Relaxed structures from a DFT study of interstitial Ni in SiC (P63mc)

They can include metastable forms and reference structures, such as a clean host or a free molecule. Learned potentials proposed many of the starting structures, and made any amorphous part.

A periodic cell (C200NiSi200), relaxed in r2SCAN:
401
Lattice="15.3894 0 0 -7.6947 13.3276 0 0 0 20.1543" pbc="T T T"
Si 6.166 -0.001 0.002
Si 9.233 0 0
Si 12.3 -0.001 0.002
Si 7.695 2.666 -0.001
Si 10.771 2.666 -0.001
Si -3.079 5.332 -0.001
Si -0.005 5.341 0.002
Si 3.081 5.341 0.002
Si 6.156 5.332 -0.001
Si 9.233 5.331 -0.001
Si -4.617 7.996 -0.001
Si -1.539 7.997 0
Si 1.538 7.998 0.001
Si 4.616 7.997 0
Si 7.694 7.996 -0.001
Si -3.072 10.654 0.002
Si 0.001 10.662 0.001
Si 3.076 10.662 0.001
Si 6.149 10.654 0.002
Ni 1.538 0.889 1.279
C 9.233 0 1.89
C 4.637 2.678 1.886
C 7.698 2.667 1.889
C 10.768 2.667 1.889
C 13.829 2.678 1.886
C 1.538 2.76 1.923
C -3.081 5.335 1.889
C -0.005 5.345 1.892
C 3.082 5.345 1.892
C 6.158 5.335 1.889
C 9.233 5.331 1.889
C -4.616 7.993 1.889
C -1.539 7.997 1.89
C 1.538 7.999 1.891
C 4.616 7.997 1.89
C 7.693 7.993 1.889
C 9.233 10.638 1.886
C -3.069 10.652 1.892
C 0.002 10.661 1.891
C 3.075 10.661 1.891
C 6.146 10.652 1.892
C -4.536 13.281 1.923
C -1.525 13.325 1.892
C 4.602 13.325 1.892
C 7.613 13.281 1.923
Si 6.166 1.775 2.521
Si 9.233 1.777 2.52
Si 12.3 1.775 2.521
Si 7.695 4.444 2.52
Si 10.771 4.444 2.52
Si -1.543 4.454 2.521
Si 1.538 4.473 2.531
Si 4.62 4.454 2.521
Si -3.078 7.109 2.52
Si -0.003 7.115 2.522
Si 3.08 7.115 2.522
Si 6.155 7.109 2.52
Si 9.233 7.107 2.52
Si -4.61 9.766 2.521
Si -1.535 9.769 2.522
Si 1.538 9.774 2.521
Si 4.612 9.769 2.522
Si 7.686 9.766 2.521
Si -3.052 12.425 2.531
Si 0.006 12.438 2.522
Si 3.071 12.438 2.522
Si 6.129 12.425 2.531
Si -0.058 1.811 2.569
Si 3.135 1.811 2.569
Si -6.156 12.373 2.569
C -0.005 1.78 4.441
C 3.082 1.78 4.441
C 6.156 1.777 4.418
C 9.233 1.777 4.416
C 12.31 1.777 4.418
C -1.539 4.444 4.418
C 4.616 4.444 4.418
C 7.694 4.443 4.416
C 10.772 4.443 4.416
C 1.538 4.457 4.425
C -3.078 7.109 4.416
C -0.001 7.112 4.418
C 3.078 7.112 4.418
C 6.155 7.109 4.416
C 9.233 7.108 4.416
C -4.616 9.773 4.418
C -1.537 9.772 4.418
C 1.538 9.774 4.417
C 4.614 9.772 4.418
C 7.693 9.773 4.418
C -6.156 12.434 4.441
C -3.067 12.433 4.425
C 0.002 12.439 4.418
C 3.074 12.439 4.418
C 6.143 12.433 4.425
Si 9.233 0 5.041
Si 1.538 2.677 5.044
Si 7.695 2.666 5.04
Si 10.771 2.666 5.04
Si -3.079 5.332 5.04
Si -0.001 5.336 5.044
Si 3.078 5.336 5.044
Si 6.156 5.332 5.04
Si 9.233 5.331 5.039
Si -4.617 7.996 5.04
Si -1.539 7.997 5.041
Si 1.538 7.998 5.04
Si 4.616 7.997 5.041
Si 7.694 7.996 5.04
Si -3.075 10.659 5.044
Si 0.001 10.662 5.04
Si 3.076 10.662 5.04
Si 6.151 10.659 5.044
Si -4.608 13.323 5.044
Si -1.535 13.326 5.044
Si 4.611 13.326 5.044
Si 7.685 13.323 5.044
Si 4.624 2.67 5.051
Si 13.843 2.67 5.051
Si 9.233 10.654 5.051
C 3.08 -0.001 6.932
C 6.157 0.001 6.932
C 9.233 0.001 6.93
C 12.309 0.001 6.932
C 15.387 -0.001 6.932
C 1.538 2.668 6.932
C 4.619 2.668 6.935
C 7.695 2.666 6.929
C 10.771 2.666 6.929
C 13.847 2.668 6.935
C -3.079 5.332 6.929
C -0.002 5.333 6.932
C 3.079 5.333 6.932
C 6.156 5.332 6.929
C 9.233 5.331 6.928
C -4.617 7.996 6.929
C -1.54 7.997 6.93
C 1.538 7.997 6.929
C 4.617 7.997 6.93
C 7.694 7.996 6.929
C -3.078 10.66 6.932
C 0 10.662 6.929
C 3.077 10.662 6.929
C 6.155 10.66 6.932
C 9.233 10.659 6.935
Si 1.538 0.889 7.558
Si 4.618 0.889 7.562
Si 7.695 0.89 7.561
Si 10.771 0.89 7.561
Si 13.848 0.889 7.562
Si -0.001 3.556 7.562
Si 3.078 3.556 7.562
Si 6.158 3.556 7.562
Si 9.233 3.555 7.559
Si 12.309 3.556 7.562
Si -1.541 6.221 7.561
Si 1.538 6.221 7.56
Si 4.617 6.221 7.561
Si 7.695 6.22 7.559
Si 10.772 6.22 7.559
Si -3.078 8.884 7.561
Si -0.001 8.885 7.559
Si 3.077 8.885 7.559
Si 6.155 8.884 7.561
Si 9.233 8.883 7.562
Si -4.616 11.55 7.562
Si 7.693 11.55 7.562
Si -1.539 11.551 7.56
Si 1.538 11.551 7.559
Si 4.616 11.551 7.56
C 1.538 0.889 9.454
C 4.617 0.889 9.456
C 7.695 0.89 9.455
C 10.771 0.89 9.455
C 13.849 0.889 9.456
C -0.001 3.555 9.456
C 3.078 3.555 9.456
C 6.157 3.555 9.456
C 9.233 3.555 9.455
C 12.31 3.555 9.456
C -1.54 6.22 9.455
C 1.538 6.22 9.455
C 4.617 6.22 9.455
C 7.695 6.22 9.455
C 10.772 6.22 9.455
C -3.079 8.884 9.455
C -0.001 8.885 9.455
C 3.078 8.885 9.455
C 6.156 8.884 9.455
C 9.233 8.884 9.456
C -4.617 11.55 9.456
C -1.539 11.551 9.455
C 1.538 11.551 9.455
C 4.616 11.551 9.455
C 7.694 11.55 9.456
Si -0.001 0 10.076
Si 3.078 0 10.076
Si 6.156 0 10.077
Si 9.233 0.001 10.078
Si 12.31 0 10.077
Si -1.54 2.666 10.077
Si 1.538 2.666 10.076
Si 4.617 2.666 10.077
Si 7.695 2.666 10.078
Si 10.771 2.666 10.078
Si -3.079 5.332 10.078
Si -0.001 5.332 10.077
Si 3.078 5.332 10.077
Si 6.156 5.332 10.078
Si 9.233 5.331 10.078
Si -4.617 7.996 10.078
Si -1.54 7.997 10.078
Si 1.538 7.997 10.077
Si 4.617 7.997 10.078
Si 7.694 7.996 10.078
Si -6.156 10.661 10.077
Si -3.078 10.662 10.077
Si 0 10.662 10.077
Si 3.077 10.662 10.077
Si 6.155 10.662 10.077
C -0.001 0 11.964
C 3.078 0 11.964
C 6.156 0 11.965
C 9.233 0 11.966
C 12.31 0 11.965
C -1.54 2.666 11.965
C 1.538 2.666 11.964
C 4.617 2.666 11.965
C 7.695 2.666 11.967
C 10.771 2.666 11.966
C -3.079 5.332 11.966
C -0.001 5.332 11.965
C 3.078 5.332 11.965
C 6.156 5.332 11.967
C 9.233 5.331 11.967
C -4.617 7.996 11.966
C -1.539 7.997 11.966
C 1.538 7.997 11.966
C 4.616 7.997 11.966
C 7.694 7.996 11.966
C -6.156 10.661 11.965
C -3.078 10.662 11.965
C 0 10.662 11.966
C 3.077 10.662 11.966
C 6.155 10.662 11.965
Si -0.001 1.778 12.593
Si 3.078 1.778 12.593
Si 6.156 1.777 12.595
Si 9.233 1.777 12.597
Si 12.31 1.777 12.595
Si -1.54 4.444 12.595
Si 1.538 4.445 12.593
Si 4.617 4.444 12.595
Si 7.694 4.443 12.597
Si 10.772 4.443 12.597
Si -3.078 7.109 12.597
Si 0 7.109 12.595
Si 3.077 7.109 12.595
Si 6.155 7.108 12.597
Si 9.233 7.108 12.597
Si -4.617 9.773 12.595
Si -1.539 9.774 12.595
Si 1.538 9.774 12.596
Si 4.616 9.774 12.595
Si 7.694 9.773 12.595
Si -6.156 12.439 12.593
Si -3.077 12.439 12.593
Si 0 12.439 12.596
Si 3.077 12.439 12.595
Si 6.154 12.439 12.593
C -0.001 1.778 14.486
C 3.078 1.778 14.486
C 6.156 1.777 14.49
C 9.233 1.777 14.492
C 12.31 1.777 14.49
C -1.54 4.444 14.49
C 1.538 4.446 14.486
C 4.616 4.444 14.49
C 7.694 4.443 14.492
C 10.772 4.443 14.492
C -3.078 7.109 14.492
C 0 7.11 14.49
C 3.077 7.11 14.49
C 6.155 7.109 14.492
C 9.233 7.108 14.492
C -4.616 9.773 14.49
C -1.538 9.773 14.49
C 1.538 9.774 14.492
C 4.615 9.773 14.49
C 7.693 9.773 14.49
C -6.156 12.439 14.486
C -3.075 12.438 14.486
C 0.001 12.439 14.49
C 3.076 12.439 14.49
C 6.152 12.438 14.486
Si 6.157 -0.001 15.111
Si 9.233 0 15.114
Si 12.309 -0.001 15.111
Si -1.54 2.666 15.109
Si 1.538 2.67 15.104
Si 4.617 2.666 15.109
Si 7.694 2.666 15.114
Si 10.772 2.666 15.114
Si -3.078 5.332 15.114
Si 0 5.333 15.111
Si 3.077 5.333 15.111
Si 6.155 5.332 15.114
Si 9.233 5.331 15.115
Si -4.617 7.997 15.114
Si -1.539 7.997 15.114
Si 1.538 7.997 15.114
Si 4.616 7.997 15.114
Si 7.694 7.997 15.114
Si -6.156 10.662 15.109
Si -3.077 10.662 15.111
Si 0 10.662 15.114
Si 3.077 10.662 15.114
Si 6.153 10.662 15.111
Si -4.614 13.326 15.104
Si 7.691 13.326 15.104
C 6.158 -0.001 17
C 9.233 0 17.003
C 12.308 -0.001 17
C 1.538 2.672 16.989
C 4.619 2.667 16.997
C 7.695 2.666 17.004
C 10.772 2.666 17.004
C 13.848 2.667 16.997
C -3.078 5.332 17.004
C -0.001 5.334 17
C 3.078 5.334 17
C 6.155 5.332 17.004
C 9.233 5.331 17.004
C -4.617 7.997 17.004
C -1.539 7.997 17.003
C 1.538 7.997 17.004
C 4.616 7.997 17.003
C 7.694 7.997 17.004
C -3.076 10.661 17
C 0 10.662 17.004
C 3.077 10.662 17.004
C 6.153 10.661 17
C 9.233 10.66 16.997
C -4.612 13.325 16.989
C 7.689 13.325 16.989
Si 1.538 0.889 17.6
Si 4.621 0.891 17.622
Si 7.695 0.889 17.633
Si 10.771 0.889 17.633
Si 13.846 0.891 17.622
Si -0.004 3.557 17.622
Si 3.081 3.557 17.622
Si 6.156 3.555 17.633
Si 9.233 3.555 17.634
Si 12.31 3.555 17.633
Si -1.54 6.221 17.633
Si 1.538 6.221 17.633
Si 4.617 6.221 17.633
Si 7.694 6.22 17.634
Si 10.772 6.22 17.634
Si -3.078 8.885 17.633
Si 0 8.886 17.635
Si 3.077 8.886 17.635
Si 6.154 8.885 17.633
Si 9.233 8.884 17.633
Si -4.617 11.547 17.622
Si 7.694 11.547 17.622
Si -1.539 11.551 17.633
Si 1.538 11.551 17.635
Si 4.616 11.551 17.633
C 1.538 0.889 19.437
C 4.636 0.894 19.518
C 7.698 0.889 19.529
C 10.768 0.889 19.529
C 13.83 0.894 19.518
C -0.015 3.569 19.518
C 3.092 3.569 19.518
C 6.156 3.555 19.529
C 9.233 3.555 19.53
C 12.31 3.555 19.529
C -1.542 6.223 19.529
C 1.538 6.221 19.531
C 4.619 6.223 19.529
C 7.695 6.22 19.53
C 10.772 6.22 19.53
C -3.077 8.882 19.529
C 0 8.886 19.531
C 3.077 8.886 19.531
C 6.154 8.882 19.529
C 9.233 8.884 19.529
C -4.612 11.531 19.518
C 7.689 11.531 19.518
C -1.538 11.55 19.531
C 1.538 11.551 19.531
C 4.615 11.55 19.531
Si 1.538 2.729 20.107
Si -4.563 13.297 20.107
Si 7.64 13.297 20.107
Si -1.541 2.667 20.152
Si 4.618 2.667 20.152
Si -6.156 10.661 20.152
